Relaxed point defects in CuAl2AsSe2 (I-4m2)

Each is one defect in a periodic cell, named by the atoms that it adds and removes. Nearby atoms may have rearranged, and its site needn't be the most stable one. Unless it was free, the lattice is the bulk crystal's, which may come from another functional.

Cu in place of one As atom (Al18As8Cu10Se18, charge +1, atomic moments summing to 0.5 μB), loosely relaxed in r2SCAN:
54
Lattice="11.8633 0 0 0 11.8633 0 5.9317 5.9317 8.4533" pbc="T T T"
Cu 11.843 7.867 0.046
Cu 3.797 0.349 0.315
Cu 3.921 3.648 0.319
Se 2.033 7.891 1.316
Se 5.902 7.93 1.318
Se 1.831 4.004 1.367
Se 6.04 3.956 1.403
Se 9.868 7.857 1.39
Se 1.72 11.876 1.45
Se 5.958 11.944 1.417
Se 9.814 11.857 1.43
Se 9.922 3.844 1.503
Al 2.849 1.989 2.128
Al 9.912 5.894 2.823
Al 1.992 5.965 2.802
Al 5.95 5.982 2.774
Al 1.994 9.834 2.755
Al 9.886 9.842 2.782
Al 5.938 9.884 2.758
Al 6.111 2.018 2.876
Al 10.101 13.715 2.988
As 3.972 5.941 4.195
As 7.908 5.94 4.218
As 11.884 5.859 4.242
As 11.883 9.827 4.175
As 3.96 9.896 4.174
As 7.896 9.893 4.198
As 4.054 13.871 4.208
As 8.02 13.889 4.407
Cu 10.396 13.753 5.405
Al 11.867 11.887 5.474
Al 15.778 3.993 5.639
Al 3.959 7.925 5.608
Al 7.883 7.925 5.615
Al 11.917 7.868 5.639
Al 3.95 11.859 5.598
Al 7.859 11.822 5.693
Al 11.716 15.742 5.739
Al 7.878 4.062 5.772
Se 5.92 7.9 7.031
Se 9.894 7.966 7.013
Se 9.903 11.783 7.043
Se 13.816 11.878 6.973
Se 13.809 15.78 7.039
Se 13.878 7.918 7.056
Se 5.873 11.862 7.074
Se 5.859 15.793 7.09
Se 9.789 16.136 7.274
Cu 9.883 13.897 8.132
Cu 17.587 5.914 8.377
Cu 17.638 9.848 8.38
Cu 13.927 9.903 8.42
Cu 13.822 13.786 8.438
Cu 13.785 17.748 8.39

Cu in place of one As atom (Al18As8Cu10Se18, charge -1, atomic moments summing to 0.5 μB), loosely relaxed in r2SCAN:
54
Lattice="11.8633 0 0 0 11.8633 0 5.9317 5.9317 8.4533" pbc="T T T"
Cu 3.861 7.905 0.075
Cu 7.933 7.871 0.055
Se 2.004 4.046 1.267
Se 1.993 11.843 1.289
Se 9.904 11.761 1.302
Se 9.937 3.897 1.401
Se 5.978 3.96 1.392
Se 5.924 7.91 1.405
Se 5.946 11.886 1.403
Se 9.918 7.849 1.457
Se 1.905 7.93 1.467
Al 13.62 2.025 2.6
Al 5.942 5.926 2.814
Al 13.804 5.906 2.827
Al 5.921 9.895 2.805
Al 9.908 9.862 2.817
Al 13.784 9.953 2.815
Al 10.212 13.651 2.76
Al 5.964 13.852 2.838
Al 9.941 5.852 2.852
As 3.85 13.85 4.119
As 3.951 5.924 4.225
As 7.925 5.902 4.235
As 3.929 9.901 4.213
As 7.9 9.876 4.225
As 8.058 13.809 4.15
Cu 11.989 13.963 4.223
As 11.877 5.82 4.327
As 11.835 10.032 4.295
Al 7.921 7.895 5.642
Al 11.878 7.936 5.607
Al 15.814 7.917 5.633
Al 7.89 11.884 5.632
Al 15.741 11.916 5.597
Al 7.981 15.756 5.633
Al 15.795 15.777 5.62
Al 11.678 12.187 5.686
Al 11.915 15.591 5.848
Se 5.936 7.899 7.042
Se 9.913 7.92 7.043
Se 5.875 11.893 6.99
Se 13.786 11.911 7.047
Se 5.956 15.744 6.98
Se 13.848 7.952 7.055
Se 9.789 11.879 7.145
Se 9.87 15.829 7.159
Se 13.936 15.84 7.18
Cu 9.924 5.965 8.45
Cu 9.941 9.841 8.449
Cu 5.898 9.908 8.395
Cu 5.931 17.7 8.374
Cu 13.799 5.983 8.45
Cu 13.886 9.928 8.45
Cu 17.758 13.802 8.45

Cu in place of one As atom (Al18As8Cu10Se18, charge -3, atomic moments summing to 0.5 μB), loosely relaxed in r2SCAN:
54
Lattice="11.8633 0 0 0 11.8633 0 5.9317 5.9317 8.4533" pbc="T T T"
Cu 11.825 7.895 -0.001
Cu 3.895 3.871 0.098
Cu 11.814 3.959 0.054
Cu 11.819 11.82 0.093
Cu 3.882 11.895 0.09
Se 5.912 7.919 1.315
Se 1.946 3.939 1.435
Se 5.972 3.967 1.373
Se 1.981 7.923 1.371
Se 9.871 7.888 1.412
Se 1.954 11.931 1.45
Se 5.949 11.884 1.378
Se 9.913 3.886 1.502
Se 9.851 11.882 1.455
Al 9.939 5.893 2.821
Al 13.796 5.935 2.774
Al 5.931 5.961 2.768
Al 5.924 9.879 2.763
Al 9.918 9.891 2.801
Al 13.791 9.916 2.766
Al 5.979 13.853 2.84
Al 13.365 13.872 3.142
Al 10.52 13.693 3.158
As 3.93 13.855 4.141
As 3.951 5.933 4.199
As 7.9 5.938 4.21
As 3.945 9.901 4.195
As 7.891 9.875 4.208
As 8.026 13.836 4.212
As 11.883 5.863 4.277
As 11.864 9.952 4.258
Al 12.086 12.394 5.027
Al 12.223 15.301 5.151
Al 3.963 7.919 5.624
Al 11.876 7.911 5.612
Al 3.952 11.925 5.611
Al 3.961 15.781 5.631
Al 7.895 7.909 5.65
Al 7.88 11.875 5.665
Cu 10.351 13.883 5.695
Al 7.885 15.809 5.672
Se 13.815 11.879 6.942
Se 9.837 11.762 7.024
Se 13.88 15.826 7.029
Se 5.922 7.912 7.075
Se 9.893 7.912 7.054
Se 13.861 7.927 7.056
Se 5.894 11.858 7.056
Se 5.907 15.839 7.065
Se 9.806 15.918 7.074
Cu 9.781 13.81 8.256
Cu 13.904 9.914 8.446
Cu 13.85 13.8 8.377
Cu 13.845 17.759 8.429

Cu in place of one Al atom (Al17As9Cu10Se18, charge -2), relaxed in r2SCAN:
54
Lattice="11.8633 0 0 0 11.8633 0 5.9317 5.9317 8.4533" pbc="T T T"
Cu 11.843 7.872 0.009
Cu 11.838 11.834 0.015
Se 5.936 3.948 1.377
Se 1.986 3.957 1.387
Se 9.889 3.96 1.391
Se 1.987 7.929 1.389
Se 5.93 7.922 1.376
Se 9.88 7.925 1.391
Se 1.977 11.872 1.4
Se 5.927 11.866 1.39
Se 9.874 11.87 1.398
Al 5.932 1.982 2.813
Al 9.948 1.993 2.831
Al 13.783 1.993 2.836
Al 1.973 5.942 2.776
Al 5.936 5.934 2.774
Al 9.904 5.943 2.785
Al 5.93 9.883 2.814
Al 9.951 9.882 2.84
Al 13.777 9.884 2.844
As 3.959 5.934 4.213
As 7.912 5.935 4.213
As 11.87 5.939 4.22
As 3.947 9.901 4.229
As 7.917 9.904 4.222
As 3.946 13.825 4.224
As 7.919 13.827 4.218
As 11.863 9.957 4.278
As 11.864 13.781 4.261
Al 7.927 7.928 5.638
Al 15.816 7.924 5.64
Al 11.87 7.958 5.591
Al 7.925 15.807 5.635
Al 11.869 15.775 5.583
Al 15.816 15.807 5.635
Al 7.968 11.869 5.707
Cu 11.861 11.871 5.658
Al 15.773 11.866 5.714
Se 5.941 15.816 7.049
Se 9.9 15.812 7.045
Se 13.843 15.805 7.044
Se 5.943 7.904 7.052
Se 9.9 7.9 7.051
Se 13.844 7.897 7.051
Se 13.852 11.849 7.068
Se 5.944 11.862 7.051
Se 9.894 11.855 7.061
Cu 9.844 9.885 8.416
Cu 13.841 9.879 8.431
Cu 9.847 13.787 8.42
Cu 13.823 13.777 8.431
Cu 9.848 17.762 8.444
Cu 13.816 17.755 8.441
Cu 17.779 9.871 8.452

Cu in place of one Al atom (Al17As9Cu10Se18, charge -1, atomic moments summing to 0.8 μB), relaxed in r2SCAN:
54
Lattice="11.8633 0 0 0 11.8633 0 5.9317 5.9317 8.4533" pbc="T T T"
Cu 11.847 7.878 0.009
Cu 11.837 11.835 0.009
Se 1.975 3.949 1.391
Se 9.896 3.948 1.395
Se 5.943 3.959 1.367
Se 1.983 7.917 1.391
Se 5.938 7.927 1.37
Se 9.892 7.916 1.399
Se 1.974 11.864 1.391
Se 5.925 11.873 1.376
Se 9.875 11.863 1.388
Al 5.932 1.977 2.803
Al 1.975 5.936 2.786
Al 5.936 5.943 2.777
Al 9.894 5.936 2.798
Al 5.931 9.889 2.805
Al 9.932 9.879 2.831
Al 13.791 9.878 2.83
Al 9.916 13.82 2.834
Al 13.805 13.832 2.829
As 3.961 5.933 4.215
As 7.905 5.931 4.219
As 11.866 5.925 4.227
As 3.951 9.9 4.22
As 7.91 9.894 4.22
As 3.954 13.831 4.223
As 7.906 13.827 4.229
As 11.861 9.957 4.255
As 11.864 13.771 4.265
Al 3.959 7.924 5.634
Al 7.911 7.921 5.639
Al 11.865 7.956 5.597
Al 3.956 15.811 5.638
Al 7.915 15.809 5.643
Al 11.866 15.772 5.618
Al 7.944 11.854 5.696
Cu 11.868 11.853 5.677
Al 15.803 11.864 5.69
Se 9.896 7.912 7.048
Se 13.844 7.919 7.047
Se 5.936 7.901 7.055
Se 5.943 11.86 7.063
Se 9.893 11.866 7.055
Se 13.865 11.886 7.062
Se 5.936 15.814 7.055
Se 9.892 15.813 7.06
Se 13.847 15.819 7.058
Cu 9.844 9.886 8.424
Cu 13.856 9.906 8.423
Cu 17.777 9.868 8.45
Cu 9.851 13.787 8.425
Cu 13.849 13.8 8.436
Cu 9.848 17.775 8.44
Cu 13.816 17.78 8.438

Al in place of one Se atom (Al19As9Cu9Se17, charge +3), relaxed in r2SCAN:
54
Lattice="11.8633 0 0 0 11.8633 0 5.9317 5.9317 8.4533" pbc="T T T"
Cu 3.909 0.035 0.033
Cu 7.915 0.032 0.034
Cu 3.903 3.866 0.029
Cu 11.828 3.917 0.012
Cu 11.834 11.859 0.017
Cu 7.898 3.872 0.062
Se 5.935 11.921 1.348
Se 1.959 3.941 1.383
Se 5.916 3.924 1.35
Se 9.892 3.948 1.393
Se 9.91 7.92 1.424
Se 1.965 11.896 1.389
Se 9.895 11.899 1.394
Se 2.006 7.921 1.472
Al 4.581 7.919 2.007
Al 1.981 1.987 2.816
Al 9.915 1.991 2.819
Al 9.892 5.899 2.79
Al 9.895 9.939 2.781
Al 5.962 13.848 2.831
Al 5.952 5.676 2.931
Al 13.758 5.82 2.854
Al 13.77 10.011 2.854
Al 5.964 10.177 2.935
As 3.915 5.954 4.232
As 7.93 5.955 4.235
As 3.931 9.869 4.224
As 7.938 9.882 4.23
As 3.97 13.842 4.227
As 7.938 13.847 4.242
As 11.884 13.841 4.25
As 11.818 5.925 4.272
As 11.823 9.89 4.26
Al 7.889 7.921 5.676
Al 11.851 7.913 5.669
Al 15.826 7.913 5.721
Al 7.938 11.877 5.658
Al 11.894 11.881 5.658
Al 15.854 11.906 5.695
Al 7.921 15.817 5.664
Al 11.886 15.798 5.664
Al 15.846 15.78 5.695
Se 5.937 7.909 7.083
Se 9.873 7.901 7.061
Se 13.836 7.91 7.064
Se 5.977 11.832 7.075
Se 9.926 11.789 7.099
Se 13.863 11.762 7.07
Se 5.962 15.849 7.084
Se 9.912 15.877 7.111
Se 13.863 15.884 7.086
Cu 14.353 13.807 8.045
Cu 9.572 13.822 8.16
Cu 17.689 13.816 8.369

Al in place of one Se atom (Al19As9Cu9Se17, charge -1), loosely relaxed in r2SCAN:
54
Lattice="11.8633 0 0 0 11.8633 0 5.9317 5.9317 8.4533" pbc="T T T"
Cu 7.858 0.044 0.048
Cu 7.853 3.929 0.045
Cu 11.84 3.91 0.013
Cu 11.841 11.838 0.021
Cu 3.948 0.068 0.069
Cu 3.955 3.875 0.072
Cu 11.89 7.863 0.087
Al 5.954 7.85 1.095
Se 5.925 3.86 1.449
Se 9.881 3.948 1.406
Se 1.976 3.95 1.42
Se 2.112 7.917 1.401
Se 9.829 7.93 1.355
Se 1.977 11.886 1.426
Se 5.926 11.919 1.434
Se 9.885 11.888 1.41
Al 5.826 5.965 2.712
Al 5.902 9.785 2.684
Al 2.014 5.922 2.837
Al 9.832 5.944 2.794
Al 2.034 9.905 2.845
Al 9.866 9.896 2.815
Al 9.893 13.848 2.841
Al 2.013 13.849 2.855
Al 5.946 13.814 2.854
As 7.851 5.926 4.194
As 11.843 5.97 4.19
As 3.999 9.888 4.248
As 7.878 9.876 4.202
As 11.874 9.89 4.215
As 3.953 5.895 4.28
As 3.975 13.829 4.293
As 7.931 13.833 4.285
As 11.88 13.854 4.269
Al 7.903 3.988 5.647
Al 11.899 4.002 5.644
Al 3.959 7.908 5.643
Al 7.898 7.903 5.616
Al 7.918 11.813 5.647
Al 11.872 7.925 5.657
Al 3.984 11.818 5.671
Al 11.911 11.863 5.679
Al 15.837 15.82 5.689
Se 9.878 7.922 7.038
Se 13.867 15.923 7.049
Se 5.941 7.893 7.073
Se 13.847 7.936 7.063
Se 9.908 11.779 7.063
Se 13.892 11.832 7.063
Se 5.972 11.853 7.103
Se 5.961 15.798 7.108
Se 9.903 15.944 7.052
Cu 9.726 13.861 8.128
Cu 13.823 13.882 8.267

Al in place of one Se atom (Al19As9Cu9Se17, charge -3), loosely relaxed in r2SCAN:
54
Lattice="11.8633 0 0 0 11.8633 0 5.9317 5.9317 8.4533" pbc="T T T"
Cu 11.827 3.885 0.002
Cu 3.971 3.993 0.025
Cu 11.787 11.822 0.002
Al 6.559 7.733 0.243
Cu 4.173 7.993 0.323
Se 5.884 11.838 1.336
Se 1.966 3.959 1.413
Se 5.942 3.998 1.42
Se 9.886 3.954 1.429
Se 1.917 7.924 1.383
Se 1.932 11.849 1.407
Se 9.851 11.824 1.433
Se 10.026 7.899 1.541
Al 5.504 9.278 1.98
Cu 7.712 8.479 2.133
Al 5.973 6.395 2.412
Al 5.895 1.943 2.672
Al 2.026 5.96 2.827
Al 9.852 13.817 2.824
Al 13.832 13.829 2.828
Al 9.882 5.912 2.909
Al 2.02 9.873 2.87
Al 9.894 9.897 2.966
As 4.081 5.945 4.107
As 4.113 9.845 4.081
As 7.818 5.934 4.189
As 7.835 9.839 4.225
As 3.97 13.808 4.2
As 7.838 13.789 4.193
As 11.901 5.934 4.266
As 11.916 9.947 4.323
As 11.837 13.837 4.258
Al 3.919 3.994 5.546
Al 3.977 7.909 5.538
Al 7.854 3.957 5.567
Al 7.97 7.905 5.633
Al 3.96 11.76 5.565
Al 7.924 11.79 5.617
Al 11.903 7.926 5.698
Al 11.841 15.832 5.689
Al 11.866 11.913 5.797
Se 5.938 7.877 7.031
Se 5.927 11.805 7.023
Se 5.885 15.809 7.017
Se 9.786 15.847 6.996
Se 13.851 15.774 7.009
Se 9.918 7.939 7.096
Se 13.918 7.909 7.055
Se 13.898 11.934 7.101
Se 9.833 11.962 7.129
Cu 13.778 9.884 8.438
Cu 5.896 13.785 8.355
Cu 13.756 17.729 8.41
Cu 9.837 17.779 8.443

Al in place of one Se atom (Al19As9Cu9Se17, charge -2, atomic moments summing to 0.5 μB), loosely relaxed in r2SCAN:
54
Lattice="11.8633 0 0 0 11.8633 0 5.9317 5.9317 8.4533" pbc="T T T"
Cu 4.181 8.095 0.349
Al 6.498 7.656 0.385
Se 5.888 11.845 1.298
Se 5.951 3.891 1.382
Se 1.973 3.96 1.388
Se 9.888 3.961 1.414
Se 1.948 7.945 1.369
Se 9.84 11.833 1.419
Se 1.927 11.862 1.385
Se 9.993 7.92 1.519
Al 5.553 9.436 2.029
Cu 7.665 8.329 2.288
Al 6.054 6.15 2.438
Al 5.899 13.761 2.718
Al 13.819 1.972 2.806
Al 2.043 5.956 2.794
Al 9.848 13.825 2.81
Al 9.917 5.918 2.883
Al 2.002 9.9 2.85
Al 9.879 9.915 2.955
As 4.092 5.944 4.087
As 4.076 9.868 4.091
As 7.869 5.94 4.203
As 11.93 5.939 4.243
As 7.834 9.878 4.246
As 3.948 13.812 4.2
As 7.848 13.79 4.204
As 11.831 13.835 4.238
As 11.903 9.939 4.3
Al 3.995 7.91 5.526
Al 3.916 3.986 5.559
Al 7.848 3.95 5.576
Al 7.966 7.932 5.64
Al 3.936 11.794 5.59
Al 11.907 7.925 5.679
Al 7.918 11.815 5.654
Al 11.851 15.832 5.66
Al 11.844 11.901 5.758
Se 5.939 7.883 7.024
Se 13.927 7.903 7.027
Se 5.902 11.824 7.038
Se 13.827 15.743 7.037
Se 5.878 15.818 7.017
Se 9.805 15.86 6.973
Se 9.925 7.943 7.082
Se 13.84 11.949 7.131
Se 9.844 11.989 7.139
Cu 9.82 5.923 8.415
Cu 17.759 9.821 8.442
Cu 9.898 9.934 8.448
Cu 13.805 9.874 8.418
Cu 5.915 13.805 8.371
Cu 13.779 17.728 8.385
Cu 17.71 17.764 8.45

Al in place of one Cu atom (Al19As9Cu8Se18, charge +2), loosely relaxed in r2SCAN:
54
Lattice="11.8633 0 0 0 11.8633 0 5.9317 5.9317 8.4533" pbc="T T T"
Cu 11.841 3.961 0.047
Cu 11.844 7.859 0.039
Se 1.99 3.977 1.375
Se 5.928 3.965 1.375
Se 9.868 3.972 1.377
Se 1.99 7.912 1.369
Se 5.929 7.913 1.379
Se 9.871 7.913 1.37
Se 1.987 11.875 1.366
Se 5.924 11.871 1.375
Se 9.883 11.875 1.362
Al 5.931 1.995 2.773
Al 9.897 2.06 2.832
Al 13.833 2.062 2.83
Al 1.977 5.945 2.796
Al 5.939 5.936 2.776
Al 9.904 5.944 2.791
Al 9.893 9.82 2.83
Al 13.836 9.82 2.829
Al 5.932 9.879 2.778
As 3.965 5.935 4.212
As 7.914 5.936 4.208
As 11.869 5.941 4.221
As 3.965 9.898 4.221
As 7.897 9.896 4.226
As 11.863 9.896 4.232
As 3.965 13.83 4.219
As 7.896 13.831 4.223
As 11.864 13.848 4.236
Al 7.991 3.969 5.612
Al 11.875 3.975 5.65
Al 15.747 3.964 5.612
Al 7.99 7.903 5.616
Al 15.749 7.907 5.616
Al 11.876 7.909 5.65
Al 7.926 11.865 5.669
Al 11.866 11.871 5.667
Al 15.807 11.864 5.666
Se 5.938 7.921 7.079
Se 9.906 7.924 7.068
Se 13.842 7.922 7.078
Se 5.938 11.86 7.067
Se 9.895 11.864 7.067
Se 13.842 11.862 7.066
Se 5.939 15.817 7.077
Se 9.905 15.802 7.065
Se 13.842 15.802 7.075
Al 5.936 5.937 8.448
Cu 9.884 5.912 8.396
Cu 13.787 5.911 8.405
Cu 9.873 9.878 8.448
Cu 13.803 9.879 8.448
Cu 9.878 13.808 8.45
Cu 13.801 13.803 8.45

Al in place of one Cu atom (Al19As9Cu8Se18, charge +1, atomic moments summing to 0.3 μB), loosely relaxed in r2SCAN:
54
Lattice="11.8633 0 0 0 11.8633 0 5.9317 5.9317 8.4533" pbc="T T T"
Cu 11.842 3.955 0.031
Cu 11.842 7.871 0.036
Se 1.98 3.969 1.379
Se 5.923 3.969 1.384
Se 9.869 3.972 1.372
Se 1.986 7.896 1.368
Se 5.926 7.912 1.388
Se 9.869 7.911 1.371
Se 2.01 11.845 1.411
Se 5.933 11.873 1.378
Se 9.909 11.867 1.351
Al 5.931 1.991 2.784
Al 9.906 2.05 2.818
Al 13.834 2.041 2.813
Al 1.976 5.942 2.793
Al 5.924 5.937 2.798
Al 9.902 5.936 2.794
Al 2.011 9.789 2.848
Al 9.893 9.824 2.827
Al 5.925 9.887 2.788
As 3.945 5.943 4.224
As 7.913 5.94 4.211
As 11.867 5.938 4.221
As 3.966 9.9 4.222
As 7.9 9.892 4.223
As 11.872 9.877 4.22
As 3.959 13.835 4.22
As 7.905 13.838 4.223
As 11.868 13.848 4.233
Al 7.979 3.977 5.626
Al 11.866 3.974 5.648
Al 15.752 3.964 5.616
Al 7.971 7.905 5.632
Al 15.719 7.945 5.596
Al 11.866 11.857 5.645
Al 11.872 7.909 5.651
Al 7.922 11.863 5.66
Al 15.815 11.86 5.655
Se 5.911 7.942 7.034
Se 9.899 7.914 7.066
Se 13.826 7.919 7.076
Se 5.939 11.867 7.064
Se 9.9 11.858 7.059
Se 13.841 11.859 7.055
Se 5.932 15.844 7.092
Se 9.902 15.802 7.071
Se 13.84 15.802 7.073
Cu 9.883 5.911 8.411
Cu 13.801 5.912 8.408
Al 6.009 6.01 8.449
Cu 9.866 9.87 8.448
Cu 13.798 9.878 8.448
Cu 9.876 13.801 8.45
Cu 13.797 13.799 8.448

Se in place of one As atom (Al50As24Cu25Se51, charge +1), relaxed in r2SCAN:
150
Lattice="-9.8861 -9.8861 -8.4533 -9.8861 9.8861 -8.4533 9.8861 -9.8861 -8.4533" pbc="T T T"
Al -7.828 -7.91 -22.614
As -5.924 -11.877 -21.134
Se -9.887 -7.912 -21.133
As -5.928 -7.912 -21.122
Al -5.914 -9.904 -19.713
Al -9.886 -5.852 -19.653
Al -5.916 -5.919 -19.713
Se -3.951 -13.844 -18.288
Se -7.906 -9.869 -18.301
Se -3.952 -9.884 -18.293
Se -7.907 -5.953 -18.301
Se -11.867 -5.949 -18.299
Se -3.954 -5.93 -18.294
Se -15.824 -1.975 -18.288
Se -11.866 -1.98 -18.293
Se -7.909 -1.981 -18.293
Se -3.952 -1.973 -18.288
Cu -3.95 -15.818 -16.904
Cu -7.908 -11.859 -16.91
Cu -3.951 -11.86 -16.907
Cu -11.857 -7.91 -16.876
Cu -7.904 -7.911 -16.874
Cu -3.947 -7.903 -16.905
Cu -11.858 -3.952 -16.908
Cu -7.918 -3.957 -16.91
Cu -15.813 -3.95 -16.907
Cu -3.954 -3.948 -16.907
Se -1.96 -15.817 -15.513
Se -5.934 -11.862 -15.526
Se -1.975 -11.863 -15.52
Se -9.885 -7.913 -15.515
Se -5.926 -7.913 -15.519
Se -1.975 -7.911 -15.52
Se -13.839 -3.961 -15.525
Se -9.889 -3.963 -15.519
Se -5.939 -3.963 -15.528
Se -1.979 -3.96 -15.52
Se -17.813 -0.005 -15.514
Se -13.843 -0.004 -15.521
Se -9.886 -0.002 -15.521
Se -5.93 -0.004 -15.519
Se -1.961 -0.004 -15.513
Al -2.059 1.977 -14.157
Al -1.994 -13.825 -14.1
Al 1.99 -13.826 -14.101
Al -5.934 -9.89 -14.105
Al -1.981 -9.884 -14.102
Al 1.977 -9.884 -14.103
Al -9.889 -5.933 -14.101
Al -5.935 -5.932 -14.107
Al -1.982 -5.937 -14.102
Al 1.976 -5.937 -14.102
Al -13.833 -1.984 -14.112
Al -9.888 -1.978 -14.111
Al -5.943 -1.986 -14.113
Al -1.994 -1.995 -14.102
Al 1.99 -1.995 -14.103
Al -13.834 1.975 -14.117
Al -9.889 1.976 -14.109
Al -5.941 1.976 -14.115
As -3.966 -13.834 -12.679
As -0.002 -13.838 -12.691
As 3.963 -13.833 -12.68
As -7.91 -9.892 -12.68
As -3.958 -9.886 -12.677
As -0.002 -9.891 -12.679
As 3.953 -9.887 -12.677
As -11.868 -5.933 -12.681
As -7.91 -5.934 -12.681
As -3.959 -5.938 -12.678
As -0.003 -5.933 -12.677
As 3.953 -5.939 -12.679
As -11.863 -1.982 -12.683
As -7.914 -1.983 -12.683
As -3.967 -1.992 -12.681
As -0.002 -1.985 -12.694
As -11.867 1.974 -12.682
As -7.91 1.973 -12.683
As -3.961 1.974 -12.666
Al -7.909 -7.912 -11.259
Al 0 -7.912 -11.252
Al -11.865 -3.958 -11.255
Al -7.908 -3.959 -11.254
Al -11.859 -0.005 -11.259
Al -7.912 -0.005 -11.259
Al -3.97 -0.019 -11.258
Al -11.86 3.954 -11.258
Al -7.913 3.952 -11.258
Al -3.97 3.966 -11.257
Al -3.96 -11.857 -11.248
Al 0 -11.858 -11.243
Al 3.959 -11.857 -11.248
Al -3.954 -7.912 -11.249
Al 3.953 -7.912 -11.249
Al -3.961 -3.968 -11.247
Al 0 -3.965 -11.245
Al 3.96 -3.967 -11.249
Al 0.001 -0.084 -11.202
Se -9.889 -7.909 -9.846
Se -5.939 -7.912 -9.841
Se -1.977 -7.908 -9.84
Se 1.975 -7.909 -9.839
Se 5.935 -7.908 -9.84
Se -5.939 -3.962 -9.833
Se -1.98 -3.953 -9.842
Se 1.979 -3.952 -9.841
Se -9.888 -3.95 -9.841
Se -9.887 0.002 -9.841
Se -5.935 -0.001 -9.841
Se -1.98 0.015 -9.847
Se -9.888 3.956 -9.84
Se -5.936 3.955 -9.841
Se -9.888 7.906 -9.842
Cu -9.887 -9.881 -8.485
Cu -5.93 -9.881 -8.452
Cu -1.973 -9.882 -8.454
Cu 1.98 -9.882 -8.453
Cu 5.936 -9.875 -8.453
Cu -9.888 -5.927 -8.487
Cu -1.972 -5.928 -8.454
Cu 1.982 -5.927 -8.453
Cu -9.88 -1.97 -8.455
Cu -5.925 -1.977 -8.453
Cu -1.965 -1.974 -8.455
Cu -9.881 1.982 -8.453
Cu -5.928 1.979 -8.454
Cu -9.884 5.935 -8.454
Cu -5.933 -5.94 -8.45
Se -7.93 -5.931 -7.06
Se -3.958 -5.933 -7.067
Se 0.001 -5.935 -7.068
Se 3.957 -5.932 -7.065
Se -7.907 -1.978 -7.067
Se -3.949 -1.976 -7.073
Se 0.002 -1.976 -7.066
Se -7.907 1.975 -7.067
Se -3.957 1.973 -7.065
Se -7.909 5.926 -7.067
Al -3.947 -3.951 -5.659
Al -0.002 -3.957 -5.657
Al 3.943 -3.95 -5.657
Al -3.957 -0.004 -5.652
Al -3.956 3.953 -5.654
Al -0.002 -0.004 -5.648
As -1.976 -3.957 -4.23
As 1.972 -3.957 -4.228
As -1.982 -0.006 -4.227
Al -1.98 -1.981 -2.801
Al 1.977 -1.98 -2.801
Al -1.98 1.974 -2.807
